Relaxed structures from a DFT study of the reaction CH3* + H* → CH4(g) (recombinative desorption) at two neighbouring top atoms (Ge-CH3 and Ge-H) on otherwise H-covered Si(111)

They can include metastable forms and reference structures, such as a clean host or a free molecule. Learned potentials proposed many of the starting structures, and made any amorphous part.

A slab (CGe2H20Si70), relaxed in r2SCAN+rVV10 with the first 27 atoms held:
93
Lattice="11.5311 0 0 -5.7655 9.9862 0 0 0 27.5" pbc="T T F"
H 0 0 6
H 3.844 0 6
H 7.687 0 6
H -1.922 3.329 6
H 1.922 3.329 6
H 5.765 3.329 6
H -3.844 6.657 6
H 0 6.657 6
H 3.844 6.657 6
Si 0 0 7.49
Si 3.844 0 7.49
Si 7.687 0 7.49
Si -1.922 3.329 7.49
Si 1.922 3.329 7.49
Si 5.765 3.329 7.49
Si -3.844 6.657 7.49
Si 0 6.657 7.49
Si 3.844 6.657 7.49
Si 0 2.219 8.275
Si 3.844 2.219 8.275
Si 7.687 2.219 8.275
Si -1.922 5.548 8.275
Si 1.922 5.548 8.275
Si 5.766 5.548 8.275
Si -3.844 8.877 8.275
Si 0 8.877 8.275
Si 3.844 8.877 8.275
Si 0 2.219 10.625
Si 3.844 2.219 10.624
Si 7.688 2.218 10.624
Si -1.921 5.547 10.624
Si 1.922 5.547 10.625
Si 5.766 5.547 10.623
Si -3.843 8.877 10.623
Si 0.001 8.876 10.624
Si 3.844 8.877 10.625
Si 1.922 1.108 11.41
Si 5.767 1.109 11.41
Si 9.61 1.109 11.412
Si 0.001 4.437 11.413
Si 3.845 4.438 11.409
Si 7.688 4.438 11.408
Si -1.921 7.767 11.408
Si 1.923 7.766 11.411
Si 5.767 7.766 11.406
Si 1.923 1.108 13.763
Si 5.767 1.108 13.764
Si 9.611 1.108 13.766
Si 0.002 4.437 13.767
Si 3.846 4.437 13.762
Si 7.688 4.437 13.761
Si -1.921 7.766 13.76
Si 1.923 7.765 13.765
Si 5.767 7.765 13.757
Si 1.926 3.326 14.55
Si 5.767 3.327 14.548
Si -3.842 6.656 14.546
Si 0 6.657 14.549
Si 3.848 6.657 14.547
Si -5.763 9.982 14.548
Si -1.92 9.984 14.549
Si -1.922 3.328 14.55
Si 1.924 9.984 14.551
Si 1.946 3.323 16.896
Si 5.767 3.328 16.9
Si 9.59 3.34 16.9
Si -3.842 6.656 16.898
Si -0.011 6.663 16.898
Si 3.861 6.663 16.895
Si -1.92 9.984 16.901
Si 1.925 9.983 16.903
Si 5.769 9.958 16.898
Ge 0.002 2.212 17.684
Si 3.853 2.213 17.663
Si 7.684 2.217 17.664
Si 5.772 5.548 17.661
Si -1.926 5.553 17.663
Ge 1.928 5.551 17.721
Si -3.838 8.869 17.664
Si -0.001 8.876 17.662
Si 3.848 8.87 17.663
H 0 2.209 19.224
H 3.855 2.213 19.16
H 7.685 2.219 19.161
H 5.774 5.547 19.158
H -1.929 5.551 19.16
H -3.84 8.869 19.161
H -0.001 8.878 19.159
H 3.851 8.872 19.159
C 1.931 5.553 19.691
H 2.796 5.001 20.057
H 1.021 5.08 20.06
H 1.977 6.578 20.056

A slab (Ge2H16Si70), relaxed in r2SCAN+rVV10 with the first 27 atoms held:
88
Lattice="11.5311 0 0 -5.7655 9.9862 0 0 0 27.5" pbc="T T F"
H 0 0 6
H 3.844 0 6
H 7.687 0 6
H -1.922 3.329 6
H 1.922 3.329 6
H 5.765 3.329 6
H -3.844 6.657 6
H 0 6.657 6
H 3.844 6.657 6
Si 0 0 7.49
Si 3.844 0 7.49
Si 7.687 0 7.49
Si -1.922 3.329 7.49
Si 1.922 3.329 7.49
Si 5.765 3.329 7.49
Si -3.844 6.657 7.49
Si 0 6.657 7.49
Si 3.844 6.657 7.49
Si 0 2.219 8.275
Si 3.844 2.219 8.275
Si 7.687 2.219 8.275
Si -1.922 5.548 8.275
Si 1.922 5.548 8.275
Si 5.766 5.548 8.275
Si -3.844 8.877 8.275
Si 0 8.877 8.275
Si 3.844 8.877 8.275
Si 0.002 2.221 10.626
Si 3.845 2.22 10.625
Si 7.687 2.218 10.622
Si -1.92 5.55 10.624
Si 1.923 5.55 10.624
Si 5.759 5.545 10.627
Si -3.84 8.875 10.624
Si 0.003 8.876 10.624
Si 3.844 8.873 10.623
Si 1.924 1.11 11.409
Si 5.767 1.109 11.409
Si 9.611 1.108 11.402
Si 0.003 4.441 11.411
Si 3.835 4.433 11.423
Si 7.688 4.438 11.401
Si -1.917 7.767 11.412
Si 1.924 7.766 11.414
Si 5.768 7.766 11.404
Si 1.932 1.112 13.765
Si 5.771 1.112 13.76
Si 9.605 1.104 13.755
Si 3.839 4.444 13.785
Si 7.668 4.448 13.751
Si 0.003 4.458 13.768
Si 5.76 7.738 13.755
Si -1.905 7.762 13.764
Si 1.928 7.757 13.765
Si -1.926 3.335 14.503
Si -3.833 6.663 14.545
Si -5.759 9.973 14.502
Si -1.913 9.982 14.541
Si 1.923 9.978 14.546
Si 1.899 3.324 14.575
Si 5.763 3.327 14.558
Si 0.012 6.665 14.588
Si 3.841 6.656 14.587
Si 3.873 0.003 16.886
Si 5.784 3.345 16.911
Si 9.569 3.379 16.871
Si -3.828 6.643 16.894
Si 0.11 6.621 16.938
Si 3.787 6.616 16.936
Si 5.783 9.898 16.874
Si 1.93 9.977 16.896
Si 2.034 3.51 16.977
Ge 0.081 2.24 17.204
Si -1.872 5.591 17.648
Si -3.797 8.861 17.647
Si 3.87 2.212 17.659
Si 7.696 2.206 17.653
Si 5.763 5.572 17.661
Si 3.839 8.847 17.652
Si 0.011 8.854 17.655
Ge 1.951 5.61 18.158
H 7.73 2.23 19.148
H -1.924 5.528 19.141
H -3.835 8.874 19.142
H 0.008 8.898 19.15
H 3.874 8.896 19.147
H 3.883 2.206 19.154
H 5.793 5.555 19.156

A slab (Ge2H16Si70), relaxed in r2SCAN+rVV10 with the first 27 atoms held:
88
Lattice="11.5311 0 0 -5.7655 9.9862 0 0 0 27.5" pbc="T T F"
H 0 0 6
H 3.844 0 6
H 7.687 0 6
H -1.922 3.329 6
H 1.922 3.329 6
H 5.765 3.329 6
H -3.844 6.657 6
H 0 6.657 6
H 3.844 6.657 6
Si 0 0 7.49
Si 3.844 0 7.49
Si 7.687 0 7.49
Si -1.922 3.329 7.49
Si 1.922 3.329 7.49
Si 5.765 3.329 7.49
Si -3.844 6.657 7.49
Si 0 6.657 7.49
Si 3.844 6.657 7.49
Si 0 2.219 8.275
Si 3.844 2.219 8.275
Si 7.687 2.219 8.275
Si -1.922 5.548 8.275
Si 1.922 5.548 8.275
Si 5.766 5.548 8.275
Si -3.844 8.877 8.275
Si 0 8.877 8.275
Si 3.844 8.877 8.275
Si -0.001 2.217 10.624
Si 3.844 2.218 10.625
Si 7.689 2.217 10.624
Si -1.923 5.545 10.624
Si 1.921 5.545 10.626
Si 5.769 5.545 10.624
Si -3.844 8.884 10.626
Si 0 8.877 10.622
Si 3.847 8.878 10.622
Si 1.922 1.12 11.424
Si 5.766 1.108 11.409
Si 9.611 1.108 11.414
Si -0.001 4.434 11.411
Si 3.844 4.436 11.409
Si 7.69 4.434 11.412
Si -1.922 7.767 11.401
Si 1.924 7.767 11.402
Si 5.768 7.765 11.404
Si 1.915 1.113 13.786
Si 5.766 1.103 13.76
Si 9.621 1.109 13.765
Si -0.016 4.426 13.768
Si 3.847 4.429 13.765
Si 7.7 4.426 13.764
Si -1.94 7.779 13.751
Si 1.924 7.773 13.755
Si 5.789 7.787 13.754
Si 7.694 0.003 14.546
Si 5.774 3.323 14.541
Si 7.689 6.645 14.545
Si -0.008 6.658 14.502
Si 3.859 6.659 14.501
Si 0 0.003 14.587
Si 3.844 0.002 14.558
Si 9.608 3.314 14.588
Si 1.913 3.352 14.578
Si 0.007 0.067 16.936
Si -1.836 3.251 16.938
Si 5.778 3.301 16.886
Si -3.824 6.65 16.893
Si -0.063 6.665 16.871
Si 3.927 6.684 16.871
Si -1.926 9.961 16.911
Si 1.933 9.983 16.896
Si 1.821 3.139 16.981
Ge 1.944 5.464 17.205
Si -1.934 5.483 17.647
Si 5.801 5.514 17.647
Si 3.864 2.197 17.66
Si 7.712 2.219 17.655
Si -3.866 8.866 17.661
Si 0.016 8.874 17.653
Si 3.866 8.892 17.652
Ge -0.042 2.16 18.158
H 7.673 2.201 19.15
H 5.77 5.541 19.141
H -1.905 5.56 19.141
H 0.013 8.833 19.148
H 3.841 8.837 19.146
H 3.877 2.189 19.155
H -3.836 8.848 19.156

A slab (Ge2H18Si70), relaxed in r2SCAN+rVV10 with the first 27 atoms held:
90
Lattice="11.5311 0 0 -5.7655 9.9862 0 0 0 27.5" pbc="T T F"
H 0 0 6
H 3.844 0 6
H 7.687 0 6
H -1.922 3.329 6
H 1.922 3.329 6
H 5.765 3.329 6
H -3.844 6.657 6
H 0 6.657 6
H 3.844 6.657 6
Si 0 0 7.49
Si 3.844 0 7.49
Si 7.687 0 7.49
Si -1.922 3.329 7.49
Si 1.922 3.329 7.49
Si 5.765 3.329 7.49
Si -3.844 6.657 7.49
Si 0 6.657 7.49
Si 3.844 6.657 7.49
Si 0 2.219 8.275
Si 3.844 2.219 8.275
Si 7.687 2.219 8.275
Si -1.922 5.548 8.275
Si 1.922 5.548 8.275
Si 5.766 5.548 8.275
Si -3.844 8.877 8.275
Si 0 8.877 8.275
Si 3.844 8.877 8.275
Si 0 2.219 10.625
Si 3.844 2.219 10.624
Si 7.688 2.219 10.624
Si -1.921 5.547 10.625
Si 1.922 5.548 10.625
Si 5.766 5.547 10.623
Si -3.843 8.877 10.623
Si 0.001 8.876 10.624
Si 3.843 8.877 10.625
Si 1.922 1.109 11.41
Si 5.766 1.109 11.41
Si 9.61 1.109 11.412
Si 0.001 4.438 11.414
Si 3.844 4.438 11.41
Si 7.688 4.438 11.408
Si -1.921 7.767 11.408
Si 1.923 7.766 11.412
Si 5.767 7.766 11.406
Si 1.923 1.108 13.763
Si 5.767 1.108 13.763
Si 9.611 1.109 13.766
Si 0.001 4.437 13.768
Si 3.846 4.438 13.763
Si 7.688 4.438 13.76
Si -1.921 7.767 13.76
Si 1.923 7.766 13.765
Si 5.768 7.766 13.757
Si 5.768 3.327 14.549
Si -3.842 6.656 14.546
Si 3.848 6.657 14.548
Si -5.763 9.982 14.548
Si -1.92 9.985 14.549
Si -1.922 3.329 14.551
Si 1.926 3.326 14.551
Si -0.001 6.658 14.55
Si 1.924 9.985 14.551
Si 1.946 3.313 16.898
Si 5.767 3.328 16.9
Si 9.589 3.34 16.901
Si -3.842 6.656 16.898
Si -0.02 6.668 16.899
Si 3.868 6.668 16.897
Si -1.92 9.984 16.9
Si 1.925 9.984 16.903
Si 5.768 9.959 16.898
Ge -0.001 2.211 17.687
Si 3.856 2.212 17.667
Si 7.684 2.217 17.666
Si 5.774 5.546 17.664
Si -1.929 5.552 17.666
Ge 1.928 5.551 17.686
Si -3.838 8.869 17.664
Si -0.001 8.88 17.665
Si 3.847 8.874 17.666
H 0.001 2.211 19.226
H 3.854 2.213 19.163
H 7.684 2.219 19.162
H 5.773 5.548 19.16
H -1.928 5.552 19.162
H 1.929 5.55 19.225
H -3.84 8.869 19.16
H -0.001 8.877 19.161
H 3.85 8.871 19.161

A slab (CGe2H22Si70), relaxed in r2SCAN+rVV10 with the first 27 atoms held:
95
Lattice="11.5311 0 0 -5.7655 9.9862 0 0 0 27.5" pbc="T T F"
H 0 0 6
H 3.844 0 6
H 7.687 0 6
H -1.922 3.329 6
H 1.922 3.329 6
H 5.765 3.329 6
H -3.844 6.657 6
H 0 6.657 6
H 3.844 6.657 6
Si 0 0 7.49
Si 3.844 0 7.49
Si 7.687 0 7.49
Si -1.922 3.329 7.49
Si 1.922 3.329 7.49
Si 5.765 3.329 7.49
Si -3.844 6.657 7.49
Si 0 6.657 7.49
Si 3.844 6.657 7.49
Si 0 2.219 8.275
Si 3.844 2.219 8.275
Si 7.687 2.219 8.275
Si -1.922 5.548 8.275
Si 1.922 5.548 8.275
Si 5.766 5.548 8.275
Si -3.844 8.877 8.275
Si 0 8.877 8.275
Si 3.844 8.877 8.275
Si 0 2.22 10.625
Si 3.844 2.219 10.624
Si 7.688 2.218 10.624
Si -1.921 5.547 10.625
Si 1.922 5.548 10.625
Si 5.765 5.547 10.623
Si -3.843 8.876 10.623
Si 0 8.876 10.624
Si 3.843 8.876 10.625
Si 1.922 1.108 11.409
Si 5.766 1.109 11.41
Si 9.61 1.109 11.412
Si 0.001 4.438 11.414
Si 3.845 4.438 11.409
Si 7.688 4.438 11.408
Si -1.921 7.766 11.409
Si 1.922 7.766 11.413
Si 5.766 7.767 11.405
Si 1.922 1.107 13.762
Si 5.767 1.108 13.763
Si 9.611 1.108 13.765
Si 0.001 4.438 13.77
Si 3.846 4.437 13.762
Si 7.687 4.437 13.76
Si -1.921 7.765 13.762
Si 1.921 7.765 13.767
Si 5.767 7.767 13.756
Si -1.923 3.328 14.549
Si 1.926 3.325 14.548
Si 5.767 3.327 14.549
Si -3.844 6.656 14.544
Si 3.848 6.657 14.546
Si -5.764 9.982 14.55
Si -1.921 9.984 14.546
Si -0.001 6.657 14.558
Si 1.923 9.985 14.551
Si 1.947 3.313 16.895
Si 5.767 3.328 16.901
Si 9.589 3.34 16.898
Si -0.02 6.667 16.912
Si 3.868 6.668 16.894
Si 7.686 6.656 16.895
Si -1.922 9.985 16.897
Si 1.925 9.985 16.903
Si 5.769 9.959 16.9
Ge 0 2.213 17.686
Si 3.855 2.211 17.666
Si 7.684 2.218 17.666
Ge 1.932 5.548 17.687
Si 5.772 5.547 17.664
Si -1.935 5.55 17.665
Si -3.837 8.868 17.665
Si -0.002 8.884 17.665
Si 3.846 8.873 17.666
H 0.003 2.217 19.225
H 3.853 2.21 19.161
H 7.689 2.222 19.162
H -1.953 5.546 19.16
H 1.953 5.537 19.224
H 5.767 5.55 19.16
H -3.833 8.864 19.161
H -0.007 8.897 19.16
H 3.847 8.868 19.162
H -0.225 5.662 20.997
H 0.619 7.224 21.008
C 0.213 6.43 21.631
H 1.012 5.995 22.228
H -0.552 6.839 22.287

A slab (CGe2H20Si70), relaxed in r2SCAN+rVV10 with the first 27 atoms held:
93
Lattice="11.5311 0 0 -5.7655 9.9862 0 0 0 27.5" pbc="T T F"
H 0 0 6
H 3.844 0 6
H 7.687 0 6
H -1.922 3.329 6
H 1.922 3.329 6
H 5.765 3.329 6
H -3.844 6.657 6
H 0 6.657 6
H 3.844 6.657 6
Si 0 0 7.49
Si 3.844 0 7.49
Si 7.687 0 7.49
Si -1.922 3.329 7.49
Si 1.922 3.329 7.49
Si 5.765 3.329 7.49
Si -3.844 6.657 7.49
Si 0 6.657 7.49
Si 3.844 6.657 7.49
Si 0 2.219 8.275
Si 3.844 2.219 8.275
Si 7.687 2.219 8.275
Si -1.922 5.548 8.275
Si 1.922 5.548 8.275
Si 5.766 5.548 8.275
Si -3.844 8.877 8.275
Si 0 8.877 8.275
Si 3.844 8.877 8.275
Si 0 2.22 10.627
Si 3.844 2.219 10.625
Si 7.689 2.218 10.624
Si -1.92 5.547 10.625
Si 1.922 5.548 10.627
Si 5.765 5.546 10.621
Si -3.841 8.878 10.619
Si 0.002 8.877 10.624
Si 3.843 8.877 10.625
Si 1.922 1.109 11.409
Si 5.767 1.109 11.411
Si 9.611 1.109 11.414
Si 0.002 4.438 11.42
Si 3.844 4.438 11.411
Si 7.688 4.437 11.405
Si -1.921 7.768 11.404
Si 1.923 7.766 11.415
Si 5.77 7.767 11.396
Si 5.773 7.765 13.743
Si 1.922 1.107 13.764
Si 5.768 1.109 13.764
Si 9.612 1.109 13.77
Si 0 4.44 13.78
Si 3.846 4.44 13.766
Si 7.685 4.438 13.756
Si -1.921 7.769 13.755
Si 1.924 7.765 13.771
Si 5.768 3.328 14.547
Si -3.841 6.657 14.537
Si 3.856 6.661 14.541
Si -5.762 9.978 14.543
Si -1.92 9.985 14.547
Si 7.689 -0.001 14.553
Si 1.924 3.326 14.554
Si 9.606 3.329 14.551
Si -0.003 6.662 14.556
Si 1.955 3.31 16.917
Si 5.77 3.328 16.898
Si 9.587 3.342 16.907
Si -3.838 6.656 16.887
Si -0.018 6.669 16.912
Si 3.882 6.672 16.893
Si 5.771 9.95 16.9
Si -1.918 9.983 16.898
Si 1.927 9.984 16.905
Ge 0 2.205 17.648
Ge 1.943 5.554 17.64
Si 3.866 2.206 17.672
Si 7.683 2.216 17.668
Si 5.783 5.546 17.662
Si -1.93 5.554 17.669
Si -3.833 8.865 17.663
Si 0.001 8.883 17.669
Si 3.848 8.873 17.67
H 3.874 2.202 19.167
H 7.678 2.22 19.164
H -1.958 5.56 19.163
H 5.787 5.551 19.157
H -3.833 8.856 19.158
H -0.007 8.895 19.165
H 3.851 8.867 19.165
H 0.261 5.259 20.58
H 1.067 6.841 20.593
C 0.676 6.039 21.216
H 1.482 5.623 21.818
H -0.103 6.431 21.867
